Relaxed surfaces of Zr2Fe3Al (P63/mmc)

Miller indices refer to the conventional cell with roughly a = 5.0 Å, c = 8.3 Å. A slab's termination, or an adsorbate's site, needn't be the most stable one. Unless it was free, the lattice is the bulk crystal's, which may come from another functional.

A (11-20) slab with O added as an adsorbate (16 Al, 48 Fe, 1 O and 32 Zr atoms, net moment 0.5 μB), relaxed in RPBE with the first 52 atoms held:
97
Lattice="8.8061 0 0 0 16.4742 0 0 0 25.0839" pbc="T T F"
Fe 0.635 2.046 6.449
Fe 8.171 6.191 6.449
Fe 0.635 10.283 6.449
Fe 8.171 14.429 6.449
Al 4.403 0 7.45
Al 4.403 8.237 7.45
Zr 7.345 0.483 7.53
Zr 7.343 3.63 7.531
Al 4.403 4.119 7.473
Zr 1.463 4.607 7.531
Zr 1.462 7.754 7.53
Zr 7.345 8.72 7.53
Zr 7.343 11.867 7.531
Al 4.403 12.356 7.473
Zr 1.463 12.844 7.531
Zr 1.462 15.991 7.53
Fe 2.891 2.048 7.675
Fe 5.915 6.189 7.675
Fe 2.891 10.285 7.675
Fe 5.915 14.426 7.675
Fe 5.199 2.046 8.723
Fe 0.741 2.066 8.748
Fe 3.607 6.191 8.723
Fe 8.065 6.171 8.748
Fe 0.741 10.304 8.748
Fe 5.199 10.283 8.723
Fe 3.607 14.428 8.723
Fe 8.065 14.408 8.748
Al 0 0 10.029
Zr 2.933 0.527 10.024
Fe 7.285 2.058 10.019
Zr 2.923 3.603 10.027
Al 0 4.119 10.031
Zr 5.883 4.634 10.027
Fe 1.521 6.179 10.019
Zr 5.873 7.711 10.024
Al 0 8.237 10.029
Zr 2.933 8.764 10.024
Fe 7.285 10.295 10.019
Zr 2.923 11.84 10.027
Al 0 12.356 10.031
Zr 5.883 12.871 10.027
Fe 1.521 14.416 10.019
Zr 5.873 15.948 10.024
Fe 5.163 2.059 11.222
Fe 3.644 6.179 11.222
Fe 5.163 10.296 11.222
Fe 3.644 14.416 11.222
Fe 0.76 2.059 11.361
Fe 8.047 6.179 11.361
Fe 0.76 10.296 11.361
Fe 8.047 14.416 11.361
Al 4.402 0.005 12.549
Al 4.402 4.115 12.548
Zr 7.336 8.763 12.546
Zr 7.323 11.846 12.545
Zr 7.333 0.528 12.557
Fe 2.879 2.056 12.562
Zr 7.325 3.602 12.556
Zr 1.478 4.634 12.556
Fe 5.917 6.181 12.562
Zr 1.471 7.714 12.569
Al 4.391 8.237 12.575
Fe 2.893 10.294 12.596
Al 4.391 12.357 12.573
Zr 1.48 12.867 12.566
Fe 5.918 14.417 12.561
Zr 1.466 15.946 12.557
Fe 5.142 2.068 13.835
Fe 3.657 6.159 13.835
Fe 0.805 10.293 13.815
Fe 5.193 10.306 13.813
Fe 3.655 14.425 13.831
Fe 0.789 2.047 13.858
Fe 8.006 6.186 13.854
Fe 8.007 14.434 13.856
Fe 7.291 2.048 14.908
Fe 1.504 6.192 14.904
Fe 7.311 10.284 14.897
Fe 1.503 14.428 14.91
Zr 2.937 0.495 15.045
Zr 2.937 3.629 15.049
Zr 5.867 4.603 15.049
Zr 5.881 7.744 15.046
Zr 5.879 12.856 15.044
Zr 5.86 15.998 15.045
Al 8.803 0.003 15.13
Al 8.805 4.118 15.109
Al 8.799 8.239 15.113
Al 8.798 12.359 15.093
Zr 2.904 8.731 15.187
Zr 2.903 11.858 15.191
Fe 5.04 2.046 16.135
Fe 3.765 6.164 16.126
Fe 3.745 14.441 16.121
Fe 5.181 10.297 16.159
O 3.3 10.292 16.513

A (11-20) slab (16 Al, 48 Fe and 32 Zr atoms), relaxed in RPBE with the first 52 atoms held:
96
Lattice="8.8061 0 0 0 16.4742 0 0 0 25.0839" pbc="T T F"
Fe 0.635 2.046 6.449
Fe 8.171 6.191 6.449
Fe 0.635 10.283 6.449
Fe 8.171 14.429 6.449
Al 4.403 0 7.45
Al 4.403 8.237 7.45
Zr 7.345 0.483 7.53
Zr 7.343 3.63 7.531
Al 4.403 4.119 7.473
Zr 1.463 4.607 7.531
Zr 1.462 7.754 7.53
Zr 7.345 8.72 7.53
Zr 7.343 11.867 7.531
Al 4.403 12.356 7.473
Zr 1.463 12.844 7.531
Zr 1.462 15.991 7.53
Fe 2.891 2.048 7.675
Fe 5.915 6.189 7.675
Fe 2.891 10.285 7.675
Fe 5.915 14.426 7.675
Fe 5.199 2.046 8.723
Fe 0.741 2.066 8.748
Fe 3.607 6.191 8.723
Fe 8.065 6.171 8.748
Fe 0.741 10.304 8.748
Fe 5.199 10.283 8.723
Fe 3.607 14.428 8.723
Fe 8.065 14.408 8.748
Al 0 0 10.029
Zr 2.933 0.527 10.024
Fe 7.285 2.058 10.019
Zr 2.923 3.603 10.027
Al 0 4.119 10.031
Zr 5.883 4.634 10.027
Fe 1.521 6.179 10.019
Zr 5.873 7.711 10.024
Al 0 8.237 10.029
Zr 2.933 8.764 10.024
Fe 7.285 10.295 10.019
Zr 2.923 11.84 10.027
Al 0 12.356 10.031
Zr 5.883 12.871 10.027
Fe 1.521 14.416 10.019
Zr 5.873 15.948 10.024
Fe 5.163 2.059 11.222
Fe 3.644 6.179 11.222
Fe 5.163 10.296 11.222
Fe 3.644 14.416 11.222
Fe 0.76 2.059 11.361
Fe 8.047 6.179 11.361
Fe 0.76 10.296 11.361
Fe 8.047 14.416 11.361
Al 4.403 0 12.553
Zr 7.336 0.528 12.559
Fe 2.882 2.057 12.563
Zr 7.326 3.603 12.556
Al 4.403 4.118 12.552
Zr 1.48 4.634 12.556
Fe 5.923 6.18 12.563
Zr 1.471 7.711 12.56
Al 4.404 8.238 12.553
Zr 7.337 8.765 12.558
Fe 2.882 10.294 12.562
Zr 7.325 11.84 12.556
Al 4.403 12.355 12.552
Zr 1.479 12.869 12.557
Fe 5.923 14.416 12.564
Zr 1.47 15.945 12.558
Fe 5.144 2.066 13.835
Fe 3.663 6.172 13.835
Fe 5.145 10.304 13.836
Fe 3.662 14.406 13.834
Fe 0.794 2.046 13.861
Fe 8.01 6.192 13.862
Fe 0.798 10.284 13.859
Fe 8.01 14.427 13.86
Fe 7.294 2.046 14.908
Fe 1.513 6.188 14.908
Fe 7.288 10.283 14.914
Fe 1.513 14.427 14.907
Zr 2.941 0.483 15.051
Zr 2.94 3.628 15.051
Al 0 4.119 15.11
Zr 5.866 4.606 15.053
Zr 5.866 7.752 15.053
Al 0.001 8.238 15.135
Zr 2.943 8.718 15.056
Zr 2.937 11.865 15.055
Al 8.804 12.355 15.11
Zr 5.864 12.843 15.053
Zr 5.863 15.99 15.051
Al 0 16.472 15.132
Fe 5.039 2.046 16.133
Fe 3.767 6.187 16.136
Fe 5.041 10.281 16.134
Fe 3.763 14.425 16.135
